Relaxed structures from a DFT study of Ni(PF3)4 adsorbed on Al/Ni-terminated NiAl(110) precovered with 4.9 Al(CH3) per nm²

They can include metastable forms and reference structures, such as a clean host or a free molecule. Learned potentials proposed many of the starting structures, and made any amorphous part.

A slab (Al64C8F12H24Ni57P4), relaxed in rev-vdW-DF2 with the first 56 atoms held:
169
Lattice="14.112 0 0 -4.704 11.6418 0 0 0 27.5" pbc="T T F"
Ni 0 0 6
Ni 7.056 0 6
Al 4.704 0.832 6
Al 11.76 0.832 6
Ni 2.352 1.663 6
Ni 9.408 1.663 6
Al 0 2.495 6
Al 7.056 2.495 6
Ni 4.704 3.326 6
Ni 11.76 3.326 6
Al 2.352 4.158 6
Al 9.408 4.158 6
Ni 0 4.989 6
Ni 7.056 4.989 6
Al -2.352 5.821 6
Al 4.704 5.821 6
Ni 2.352 6.652 6
Ni 9.408 6.652 6
Al 0 7.484 6
Al 7.056 7.484 6
Ni -2.352 8.316 6
Ni 4.704 8.316 6
Al 2.352 9.147 6
Al 9.408 9.147 6
Ni 0 9.979 6
Ni 7.056 9.979 6
Al -2.352 10.81 6
Al 4.704 10.81 6
Ni 3.528 0 8.037
Ni 10.584 0 8.037
Al 1.176 0.832 8.037
Al 8.232 0.832 8.037
Ni 5.88 1.663 8.037
Ni 12.936 1.663 8.037
Al 3.528 2.495 8.037
Al 10.584 2.495 8.037
Ni 1.176 3.326 8.037
Ni 8.232 3.326 8.037
Al -1.176 4.158 8.037
Al 5.88 4.158 8.037
Ni 3.528 4.989 8.037
Ni 10.584 4.989 8.037
Al 1.176 5.821 8.037
Al 8.232 5.821 8.037
Ni -1.176 6.652 8.037
Ni 5.88 6.652 8.037
Al 3.528 7.484 8.037
Al 10.584 7.484 8.037
Ni 1.176 8.316 8.037
Ni 8.232 8.316 8.037
Al -1.176 9.147 8.037
Al 5.88 9.147 8.037
Ni -3.528 9.979 8.037
Ni 3.528 9.979 8.037
Al 1.176 10.81 8.037
Al 8.232 10.81 8.037
Al 4.724 0.851 10.025
Ni 9.41 1.638 10.048
Al 7.06 2.496 10.043
Al 9.402 4.149 10.047
Al 4.711 5.822 10.034
Al 11.75 5.812 10.027
Al 4.691 10.796 10.043
Al 11.776 0.848 10.074
Ni 2.341 1.656 10.077
Al 0.001 2.498 10.125
Ni 4.699 3.344 10.053
Ni 11.784 3.312 10.089
Al 2.334 4.136 10.076
Ni -0.001 4.987 10.079
Ni 7.054 5.012 10.053
Ni 2.362 6.646 10.076
Ni 9.399 6.671 10.08
Al 0.022 7.499 10.066
Al 7.073 7.506 10.089
Ni -2.362 8.312 10.083
Ni 4.701 8.311 10.072
Al 2.334 9.127 10.094
Al 9.408 9.143 10.124
Ni 0.004 9.994 10.057
Ni 7.058 9.987 10.076
Al -2.372 10.795 10.056
Ni 2.36 11.621 10.062
Ni 9.404 11.635 10.096
Ni 3.562 0.023 11.955
Ni 10.537 0.017 11.994
Ni 5.92 1.684 11.979
Ni 8.197 3.302 11.986
Ni 3.584 4.951 12.002
Ni 10.576 4.987 11.961
Ni -1.196 6.633 11.986
Ni 5.885 6.625 12.022
Al 1.177 0.845 12.114
Al 10.51 2.549 12.145
Al 1.186 5.822 12.091
Al -1.147 9.142 12.081
Ni 3.503 9.984 12.063
Al 8.221 10.802 12.111
Al 8.224 0.832 12.211
Al 3.582 2.442 12.156
Al -1.196 4.206 12.184
Al 5.897 4.151 12.206
Al 8.264 5.747 12.156
Al 3.578 7.416 12.168
Al 10.617 7.445 12.181
Al 5.831 9.198 12.152
Ni -3.469 9.996 12.246
Al 1.141 10.864 12.151
Ni 12.845 1.685 12.266
Ni 1.233 3.351 12.28
Ni 1.21 8.304 12.296
Ni 8.19 8.262 12.301
Al 11.55 0.682 13.996
Al 2.539 4.335 14.008
Al -0.188 7.345 13.99
Al 6.851 7.34 14.022
Al 2.488 9.244 14.046
Al -2.09 10.953 13.972
Al 0.03 2.437 14.1
Al 9.397 9.21 14.098
F 6.19 3.498 15.525
F 7.379 1.413 15.608
F 10.749 3.647 15.649
C 11.128 0.351 15.889
C 2.851 4.651 15.926
F 9.582 5.718 15.877
C -0.507 7.161 15.925
C 6.422 7.181 15.934
C -1.656 11.147 15.883
H 10.032 0.323 15.999
C 2.702 9.408 15.994
H -0.651 11.588 15.98
C 0.082 2.332 16.076
H 3.556 5.488 16.051
H 5.78 6.302 16.099
C 9.42 9.309 16.074
H -0.344 6.119 16.245
H -1.555 7.413 16.158
H 3.609 9.984 16.238
H 6.816 11.016 16.214
H 5.87 8.07 16.283
H 2.338 0.17 16.399
H -0.245 1.342 16.431
H 3.296 3.763 16.406
H 1.84 9.929 16.441
H -1.661 10.18 16.409
H 9.732 10.305 16.423
H 1.09 2.518 16.472
H -0.596 3.082 16.518
H 1.925 4.898 16.467
H 0.145 7.809 16.53
H 2.785 8.419 16.474
H 10.137 8.577 16.481
H 8.436 9.089 16.513
H 11.532 1.118 16.564
P 6.97 2.601 16.564
H 7.322 7.079 16.556
P 9.917 4.434 16.736
F 5.713 1.912 17.232
F 11.138 5.031 17.543
Ni 8.404 3.47 17.823
F 8.958 0.446 18.653
F 5.919 5.191 18.824
P 9.255 1.957 19.001
F 10.825 1.856 19.133
P 7.449 4.875 19.051
F 7.983 6.362 19.092
F 8.904 1.897 20.538
F 7.389 4.624 20.607

A slab (Al64C8F12H24Ni57P4), relaxed in rev-vdW-DF2 with the first 56 atoms held:
169
Lattice="14.112 0 0 -4.704 11.6418 0 0 0 27.5" pbc="T T F"
Ni 0 0 6
Ni 7.056 0 6
Al 4.704 0.832 6
Al 11.76 0.832 6
Ni 2.352 1.663 6
Ni 9.408 1.663 6
Al 0 2.495 6
Al 7.056 2.495 6
Ni 4.704 3.326 6
Ni 11.76 3.326 6
Al 2.352 4.158 6
Al 9.408 4.158 6
Ni 0 4.989 6
Ni 7.056 4.989 6
Al -2.352 5.821 6
Al 4.704 5.821 6
Ni 2.352 6.652 6
Ni 9.408 6.652 6
Al 0 7.484 6
Al 7.056 7.484 6
Ni -2.352 8.316 6
Ni 4.704 8.316 6
Al 2.352 9.147 6
Al 9.408 9.147 6
Ni 0 9.979 6
Ni 7.056 9.979 6
Al -2.352 10.81 6
Al 4.704 10.81 6
Ni 3.528 0 8.037
Ni 10.584 0 8.037
Al 1.176 0.832 8.037
Al 8.232 0.832 8.037
Ni 5.88 1.663 8.037
Ni 12.936 1.663 8.037
Al 3.528 2.495 8.037
Al 10.584 2.495 8.037
Ni 1.176 3.326 8.037
Ni 8.232 3.326 8.037
Al -1.176 4.158 8.037
Al 5.88 4.158 8.037
Ni 3.528 4.989 8.037
Ni 10.584 4.989 8.037
Al 1.176 5.821 8.037
Al 8.232 5.821 8.037
Ni -1.176 6.652 8.037
Ni 5.88 6.652 8.037
Al 3.528 7.484 8.037
Al 10.584 7.484 8.037
Ni 1.176 8.316 8.037
Ni 8.232 8.316 8.037
Al -1.176 9.147 8.037
Al 5.88 9.147 8.037
Ni -3.528 9.979 8.037
Ni 3.528 9.979 8.037
Al 1.176 10.81 8.037
Al 8.232 10.81 8.037
Al 0.007 2.502 10.035
Al 7.075 2.508 10.024
Al 9.413 4.165 10.047
Al 11.755 5.813 10.047
Al -0.019 7.471 10.024
Al 7.049 7.476 10.035
Ni 0.006 0.012 10.081
Ni 7.062 0.009 10.069
Al 4.68 0.811 10.063
Al 11.737 0.813 10.079
Ni 9.418 1.643 10.076
Ni 2.344 1.656 10.089
Ni 4.705 3.316 10.068
Ni 11.766 3.305 10.053
Al 2.369 4.175 10.08
Ni 0.012 4.976 10.059
Ni 7.045 5.003 10.059
Al 4.687 5.804 10.08
Ni 2.351 6.662 10.068
Ni 9.402 6.673 10.053
Ni -2.362 8.335 10.075
Ni 4.712 8.323 10.089
Al 2.376 9.167 10.063
Al 9.431 9.166 10.079
Ni -0.006 9.97 10.069
Ni 7.05 9.966 10.08
Al -2.353 10.815 10.136
Al 4.705 10.805 10.136
Ni 5.91 1.679 11.962
Ni 12.932 1.713 11.998
Ni 1.138 3.37 12.034
Ni 8.255 3.352 11.97
Ni 10.584 4.989 11.99
Ni -1.198 6.626 11.97
Ni 5.919 6.608 12.034
Ni 1.146 8.299 11.961
Ni 8.236 8.265 11.998
Al 3.526 2.508 12.093
Al 3.53 7.471 12.093
Al 1.176 10.81 12.096
Al 8.232 10.81 12.081
Al 1.136 0.895 12.188
Al 8.197 0.881 12.156
Al 10.557 2.552 12.164
Al 5.919 4.102 12.158
Al -1.195 4.172 12.207
Al 8.251 5.806 12.207
Al 1.138 5.876 12.157
Al 10.612 7.426 12.163
Al -1.141 9.098 12.155
Al 5.92 9.083 12.187
Ni 3.539 0.034 12.287
Ni 10.589 0.031 12.299
Ni 3.529 4.99 12.27
Ni -3.533 9.947 12.297
Ni 3.517 9.944 12.285
Al 11.998 0.931 13.997
Al 4.926 1.023 13.981
Al 2.228 4.041 14.016
Al 4.829 5.939 14.016
Al 2.129 8.956 13.981
Al 9.171 9.048 13.997
Al -2.311 10.773 14.132
Al 4.664 10.845 14.132
F -1.299 4.671 15.602
F 8.332 5.257 15.596
F 9.17 3.019 15.746
F -2.138 6.91 15.738
C 12.397 1.172 15.908
C 5.298 1.3 15.895
C 1.753 8.683 15.895
C 8.77 8.796 15.906
H 13.421 1.558 16.032
H 5.975 2.16 16.014
C 2.038 3.872 15.968
C 5.023 6.111 15.967
H 1.099 7.806 16.016
H 7.718 8.494 16.032
C -2.27 10.701 16.105
C 4.608 10.895 16.105
H 1.272 3.124 16.225
H 5.807 6.841 16.221
H 5.797 0.422 16.338
H 11.703 1.915 16.331
H 9.401 7.982 16.298
H 1.226 9.55 16.325
H 2.986 3.573 16.441
H 1.733 4.833 16.413
H 5.305 5.145 16.417
H 4.082 6.435 16.439
H 9.797 0.156 16.503
H 12.297 0.246 16.494
H 4.385 1.494 16.478
H 2.666 8.52 16.486
H -2.646 9.736 16.477
H 8.954 9.692 16.517
H 5.13 10.02 16.529
H -1.252 10.842 16.497
H 3.573 10.873 16.477
H -2.905 11.495 16.535
P 8.983 4.292 16.662
P -1.951 5.643 16.662
F 7.651 3.84 17.384
F -0.62 6.1 17.381
Ni 10.57 4.971 17.851
F 10.582 1.967 18.91
F 10.56 7.976 18.907
F 12.756 2.952 18.996
F 8.382 6.999 18.971
P 11.242 3.395 19.062
P 9.893 6.551 19.053
F 11.12 3.523 20.63
F 9.997 6.424 20.622

A slab (Al64C8F12H24Ni57P4), relaxed in rev-vdW-DF2 with the first 56 atoms held:
169
Lattice="14.112 0 0 -4.704 11.6418 0 0 0 27.5" pbc="T T F"
Ni 0 0 6
Ni 7.056 0 6
Al 4.704 0.832 6
Al 11.76 0.832 6
Ni 2.352 1.663 6
Ni 9.408 1.663 6
Al 0 2.495 6
Al 7.056 2.495 6
Ni 4.704 3.326 6
Ni 11.76 3.326 6
Al 2.352 4.158 6
Al 9.408 4.158 6
Ni 0 4.989 6
Ni 7.056 4.989 6
Al -2.352 5.821 6
Al 4.704 5.821 6
Ni 2.352 6.652 6
Ni 9.408 6.652 6
Al 0 7.484 6
Al 7.056 7.484 6
Ni -2.352 8.316 6
Ni 4.704 8.316 6
Al 2.352 9.147 6
Al 9.408 9.147 6
Ni 0 9.979 6
Ni 7.056 9.979 6
Al -2.352 10.81 6
Al 4.704 10.81 6
Ni 3.528 0 8.037
Ni 10.584 0 8.037
Al 1.176 0.832 8.037
Al 8.232 0.832 8.037
Ni 5.88 1.663 8.037
Ni 12.936 1.663 8.037
Al 3.528 2.495 8.037
Al 10.584 2.495 8.037
Ni 1.176 3.326 8.037
Ni 8.232 3.326 8.037
Al -1.176 4.158 8.037
Al 5.88 4.158 8.037
Ni 3.528 4.989 8.037
Ni 10.584 4.989 8.037
Al 1.176 5.821 8.037
Al 8.232 5.821 8.037
Ni -1.176 6.652 8.037
Ni 5.88 6.652 8.037
Al 3.528 7.484 8.037
Al 10.584 7.484 8.037
Ni 1.176 8.316 8.037
Ni 8.232 8.316 8.037
Al -1.176 9.147 8.037
Al 5.88 9.147 8.037
Ni -3.528 9.979 8.037
Ni 3.528 9.979 8.037
Al 1.176 10.81 8.037
Al 8.232 10.81 8.037
Al 2.357 4.156 10.047
Al -2.325 5.835 10.027
Al 4.698 5.819 10.04
Al 2.333 9.133 10.031
Al -2.353 10.808 10.046
Ni 7.054 0.002 10.068
Al 4.722 0.848 10.092
Al 11.763 0.839 10.109
Ni 2.356 1.656 10.065
Ni 9.404 1.656 10.101
Al -0.013 2.477 10.083
Al 7.05 2.498 10.124
Ni 4.717 3.317 10.088
Ni 11.759 3.326 10.069
Al 9.388 4.143 10.055
Ni 0.014 4.97 10.055
Ni 7.048 4.977 10.086
Ni 2.348 6.646 10.052
Ni 9.415 6.654 10.068
Al 0.002 7.487 10.052
Al 7.07 7.497 10.07
Ni -2.357 8.332 10.058
Ni 4.706 8.315 10.059
Al 9.392 9.134 10.077
Ni -0.007 9.998 10.062
Ni 7.059 10 10.106
Al 4.714 10.818 10.057
Ni 9.4 11.638 10.086
Ni 1.171 3.359 12.033
Ni 3.504 5.029 11.978
Ni 10.627 5.004 11.955
Ni -1.134 6.672 11.987
Ni 5.834 6.657 12.017
Ni 1.172 8.285 11.998
Ni -3.494 9.924 12.034
Ni 3.482 9.94 11.974
Ni -1.158 11.605 12.036
Al 1.239 0.756 12.143
Al 8.189 0.845 12.107
Al 10.605 2.496 12.108
Al 8.237 5.838 12.083
Al 5.867 9.132 12.115
Al 8.231 10.828 12.13
Al 3.459 2.558 12.153
Ni 8.26 3.383 12.242
Al -1.199 4.213 12.161
Al 5.84 4.225 12.186
Al 1.169 5.821 12.204
Al 10.637 7.42 12.155
Al 3.527 7.498 12.199
Ni 8.258 8.313 12.241
Al -1.159 9.132 12.209
Al 1.204 10.759 12.162
Ni 5.81 11.61 12.211
Ni 5.791 1.686 12.304
Ni 13.027 1.695 12.277
Al 4.479 0.735 14.036
Al 0.249 2.579 14.027
Al 9.637 4.346 13.972
Al 6.921 7.357 13.993
Al 9.53 9.251 14.011
Al 4.463 10.668 13.97
Al 11.71 0.852 14.067
Al 7.099 2.493 14.101
F 2.235 5.286 15.389
F 0.208 9.077 15.534
F 3.634 7.194 15.672
F -1.209 7.168 15.804
C 10.013 4.65 15.881
C 6.838 7.134 15.95
H 3.11 9.847 15.949
C 4.005 10.485 15.878
C 4.102 0.612 15.962
C 11.579 0.915 16.042
C 0.604 2.587 15.962
H 10.763 5.452 15.973
C 9.726 9.429 15.96
H 3.155 0.074 16.128
C 7.15 2.526 16.077
H 1.652 2.862 16.152
H 6.318 6.199 16.208
H -3.699 10.253 16.211
H 3.77 11.456 16.34
H 10.528 0.969 16.365
H 0.422 1.597 16.407
H 4.011 1.614 16.412
H 6.633 3.429 16.445
H 10.426 3.747 16.359
H 9.114 4.946 16.442
H 7.846 7.102 16.392
H 6.289 7.964 16.424
H 10.137 8.505 16.398
H 8.759 9.627 16.449
H 12.016 0.009 16.494
H 4.897 0.074 16.501
H 6.649 1.654 16.521
H 12.108 1.783 16.46
H 8.181 2.561 16.459
H -0.044 3.312 16.482
P 2.706 6.257 16.54
H 4.811 10.018 16.467
P -0.208 8.044 16.653
F 3.833 5.334 17.153
F -1.277 8.943 17.392
Ni 1.279 7.122 17.802
F -0.928 4.935 18.453
F 1.878 10.1 18.745
P 0.39 5.635 18.978
P 2.201 8.574 18.997
F 3.777 8.679 19.012
F 1.204 4.332 19.339
F -0.115 5.991 20.428
F 1.968 8.558 20.558

A slab (Al64C8F12H24Ni57P4), relaxed in rev-vdW-DF2 with the first 56 atoms held:
169
Lattice="14.112 0 0 -4.704 11.6418 0 0 0 27.5" pbc="T T F"
Ni 0 0 6
Ni 7.056 0 6
Al 4.704 0.832 6
Al 11.76 0.832 6
Ni 2.352 1.663 6
Ni 9.408 1.663 6
Al 0 2.495 6
Al 7.056 2.495 6
Ni 4.704 3.326 6
Ni 11.76 3.326 6
Al 2.352 4.158 6
Al 9.408 4.158 6
Ni 0 4.989 6
Ni 7.056 4.989 6
Al -2.352 5.821 6
Al 4.704 5.821 6
Ni 2.352 6.652 6
Ni 9.408 6.652 6
Al 0 7.484 6
Al 7.056 7.484 6
Ni -2.352 8.316 6
Ni 4.704 8.316 6
Al 2.352 9.147 6
Al 9.408 9.147 6
Ni 0 9.979 6
Ni 7.056 9.979 6
Al -2.352 10.81 6
Al 4.704 10.81 6
Ni 3.528 0 8.037
Ni 10.584 0 8.037
Al 1.176 0.832 8.037
Al 8.232 0.832 8.037
Ni 5.88 1.663 8.037
Ni 12.936 1.663 8.037
Al 3.528 2.495 8.037
Al 10.584 2.495 8.037
Ni 1.176 3.326 8.037
Ni 8.232 3.326 8.037
Al -1.176 4.158 8.037
Al 5.88 4.158 8.037
Ni 3.528 4.989 8.037
Ni 10.584 4.989 8.037
Al 1.176 5.821 8.037
Al 8.232 5.821 8.037
Ni -1.176 6.652 8.037
Ni 5.88 6.652 8.037
Al 3.528 7.484 8.037
Al 10.584 7.484 8.037
Ni 1.176 8.316 8.037
Ni 8.232 8.316 8.037
Al -1.176 9.147 8.037
Al 5.88 9.147 8.037
Ni -3.528 9.979 8.037
Ni 3.528 9.979 8.037
Al 1.176 10.81 8.037
Al 8.232 10.81 8.037
Al 4.724 0.851 10.025
Ni 9.41 1.638 10.048
Al 7.06 2.496 10.043
Al 9.402 4.149 10.047
Al 4.711 5.822 10.034
Al 11.75 5.812 10.027
Al 4.691 10.796 10.043
Al 11.776 0.848 10.074
Ni 2.342 1.656 10.077
Al 0.001 2.498 10.125
Ni 4.699 3.343 10.053
Ni 11.784 3.312 10.089
Al 2.335 4.136 10.075
Ni -0.001 4.987 10.078
Ni 7.054 5.012 10.053
Ni 2.363 6.646 10.075
Ni 9.399 6.671 10.079
Al 0.022 7.499 10.066
Al 7.074 7.506 10.089
Ni -2.362 8.312 10.083
Ni 4.701 8.311 10.072
Al 2.334 9.127 10.094
Al 9.408 9.142 10.124
Ni 0.004 9.993 10.057
Ni 7.059 9.987 10.076
Al -2.372 10.795 10.056
Ni 2.36 11.621 10.062
Ni 9.404 11.635 10.096
Ni 3.562 0.023 11.955
Ni 10.537 0.017 11.994
Ni 5.92 1.684 11.979
Ni 8.197 3.302 11.986
Ni 3.585 4.951 12.002
Ni 10.576 4.987 11.961
Ni -1.196 6.633 11.986
Ni 5.885 6.625 12.022
Al 1.177 0.845 12.114
Al 10.51 2.549 12.145
Al 1.187 5.822 12.09
Al -1.146 9.141 12.083
Ni 3.504 9.984 12.063
Al 8.222 10.802 12.112
Al 8.224 0.832 12.211
Al 3.583 2.442 12.156
Al -1.195 4.206 12.183
Al 5.897 4.151 12.206
Al 8.264 5.747 12.156
Al 3.578 7.416 12.168
Al 10.617 7.444 12.18
Al 5.831 9.198 12.151
Ni -3.468 9.996 12.246
Al 1.142 10.864 12.151
Ni 12.845 1.685 12.265
Ni 1.233 3.35 12.28
Ni 1.21 8.304 12.296
Ni 8.19 8.262 12.301
Al 11.551 0.683 13.996
Al 2.538 4.336 14.008
Al -0.184 7.34 13.99
Al 6.849 7.342 14.022
Al 2.488 9.244 14.046
Al -2.09 10.955 13.972
Al 0.031 2.437 14.099
Al 9.399 9.207 14.098
F 6.193 3.507 15.528
F 7.389 1.426 15.611
F 10.771 3.668 15.666
F 9.568 5.723 15.848
C 11.136 0.351 15.89
C 2.846 4.653 15.927
C -0.492 7.14 15.925
C 6.416 7.191 15.934
C -1.655 11.155 15.883
H 10.042 0.288 16.002
C 2.703 9.407 15.994
H -0.656 11.61 15.977
C 0.08 2.333 16.076
H 3.552 5.489 16.053
H 5.761 6.322 16.099
C 9.43 9.3 16.074
H -0.436 6.078 16.213
H -1.503 7.495 16.186
H 3.592 10.008 16.238
H 6.857 11.032 16.224
H 5.878 8.089 16.281
H 2.331 0.168 16.4
H -0.249 1.344 16.431
H 3.288 3.765 16.409
H 1.826 9.9 16.446
H -1.645 10.188 16.408
H 9.738 10.296 16.426
H 1.089 2.517 16.473
H -0.596 3.084 16.517
H 1.918 4.902 16.464
H 0.234 7.698 16.535
H 2.816 8.419 16.469
H 10.155 8.57 16.474
H 8.45 9.07 16.517
H 11.515 1.137 16.558
P 6.978 2.613 16.566
H 7.314 7.076 16.556
P 9.915 4.46 16.733
F 5.723 1.921 17.237
F 11.119 5.09 17.54
Ni 8.41 3.489 17.823
F 8.976 0.469 18.659
F 5.918 5.202 18.823
P 9.271 1.982 19
F 10.843 1.886 19.121
P 7.449 4.891 19.052
F 7.979 6.379 19.094
F 8.932 1.926 20.54
F 7.389 4.638 20.607
